Relaxed structures: NaScS2

In NaScS2, every S atom was replaced by O, Se or Te. Each began in the structure of NaScS2, and the atoms and the lattice relaxed within its symmetry.

NaScS2 (P63/mmc), relaxed in PBEsol (VASP):
{"group": "P6_3/mmc", "cell": {"a": 3.714, "c": 13.297}, "sites": [["Na", "2c", "1/3", "2/3", 0.25], ["S", "4f", "1/3", "2/3", 0.6071], ["Sc", "2a", 0, 0, 0]]}

NaScS2 (P63/mmc), relaxed in LDA (GPAW):
{"group": "P6_3/mmc", "cell": {"a": 3.669, "c": 13.075}, "sites": [["Na", "2c", "1/3", "2/3", 0.25], ["S", "4f", "1/3", "2/3", 0.608], ["Sc", "2a", 0, 0, 0]]}

NaScS2 (P63/mmc), relaxed in TM (VASP):
{"group": "P6_3/mmc", "cell": {"a": 3.729, "c": 13.294}, "sites": [["Na", "2c", "1/3", "2/3", 0.25], ["S", "4f", "1/3", "2/3", 0.6084], ["Sc", "2a", 0, 0, 0]]}

NaScS2 (P63/mmc), relaxed in HSE12s (VASP):
{"group": "P6_3/mmc", "cell": {"a": 3.744, "c": 13.387}, "sites": [["Na", "2c", "1/3", "2/3", 0.25], ["S", "4f", "1/3", "2/3", 0.6066], ["Sc", "2a", 0, 0, 0]]}

NaScO2 (P63/mmc), relaxed in PBEsol (VASP):
{"group": "P6_3/mmc", "cell": {"a": 3.144, "c": 10.95}, "sites": [["Na", "2c", "1/3", "2/3", 0.25], ["O", "4f", "1/3", "2/3", 0.6009], ["Sc", "2a", 0, 0, 0]]}

NaScO2 (P63/mmc), relaxed in TM (VASP):
{"group": "P6_3/mmc", "cell": {"a": 3.166, "c": 10.929}, "sites": [["Na", "2c", "1/3", "2/3", 0.25], ["O", "4f", "1/3", "2/3", 0.6022], ["Sc", "2a", 0, 0, 0]]}

NaScSe2 (P63/mmc), relaxed in PBEsol (VASP):
{"group": "P6_3/mmc", "cell": {"a": 3.877, "c": 13.974}, "sites": [["Na", "2c", "1/3", "2/3", 0.25], ["Sc", "2a", 0, 0, 0], ["Se", "4f", "1/3", "2/3", 0.6081]]}

NaScSe2 (P63/mmc), relaxed in r2SCAN (VASP):
{"group": "P6_3/mmc", "cell": {"a": 3.915, "c": 14.023}, "sites": [["Na", "2c", "1/3", "2/3", 0.25], ["Sc", "2a", 0, 0, 0], ["Se", "4f", "1/3", "2/3", 0.6084]]}

NaScSe2 (P63/mmc), relaxed in TM (VASP):
{"group": "P6_3/mmc", "cell": {"a": 3.885, "c": 13.928}, "sites": [["Na", "2c", "1/3", "2/3", 0.25], ["Sc", "2a", 0, 0, 0], ["Se", "4f", "1/3", "2/3", 0.6095]]}

NaScTe2 (P63/mmc), relaxed in PBEsol (VASP):
{"group": "P6_3/mmc", "cell": {"a": 4.163, "c": 15.187}, "sites": [["Na", "2c", "1/3", "2/3", 0.25], ["Sc", "2a", 0, 0, 0], ["Te", "4f", "1/3", "2/3", 0.6085]]}

NaScTe2 (P63/mmc), relaxed in LDA (GPAW):
{"group": "P6_3/mmc", "cell": {"a": 4.105, "c": 14.915}, "sites": [["Na", "2c", "1/3", "2/3", 0.25], ["Sc", "2a", 0, 0, 0], ["Te", "4f", "1/3", "2/3", 0.6095]]}

NaScTe2 (P63/mmc), relaxed in TM (VASP):
{"group": "P6_3/mmc", "cell": {"a": 4.185, "c": 15.161}, "sites": [["Na", "2c", "1/3", "2/3", 0.25], ["Sc", "2a", 0, 0, 0], ["Te", "4f", "1/3", "2/3", 0.6095]]}

NaScTe2 (P63/mmc), relaxed in HSE12s (VASP):
{"group": "P6_3/mmc", "cell": {"a": 4.206, "c": 15.306}, "sites": [["Na", "2c", "1/3", "2/3", 0.25], ["Sc", "2a", 0, 0, 0], ["Te", "4f", "1/3", "2/3", 0.6079]]}

NaScSe2 (P63/mmc), held on the lattice of NaScS2, relaxed in PBEsol (VASP):
{"group": "P6_3/mmc", "cell": {"a": 3.714, "c": 13.297}, "sites": [["Na", "2c", "1/3", "2/3", 0.25], ["Sc", "2a", 0, 0, 0], ["Se", "4f", "1/3", "2/3", 0.6137]]}

NaScSe2 (P63/mmc), held on the lattice of NaScS2, relaxed in r2SCAN (VASP):
{"group": "P6_3/mmc", "cell": {"a": 3.751, "c": 13.345}, "sites": [["Na", "2c", "1/3", "2/3", 0.25], ["Sc", "2a", 0, 0, 0], ["Se", "4f", "1/3", "2/3", 0.6138]]}

NaScSe2 (P63/mmc), held on the lattice of NaScS2, relaxed in TM (VASP):
{"group": "P6_3/mmc", "cell": {"a": 3.729, "c": 13.294}, "sites": [["Na", "2c", "1/3", "2/3", 0.25], ["Sc", "2a", 0, 0, 0], ["Se", "4f", "1/3", "2/3", 0.6146]]}
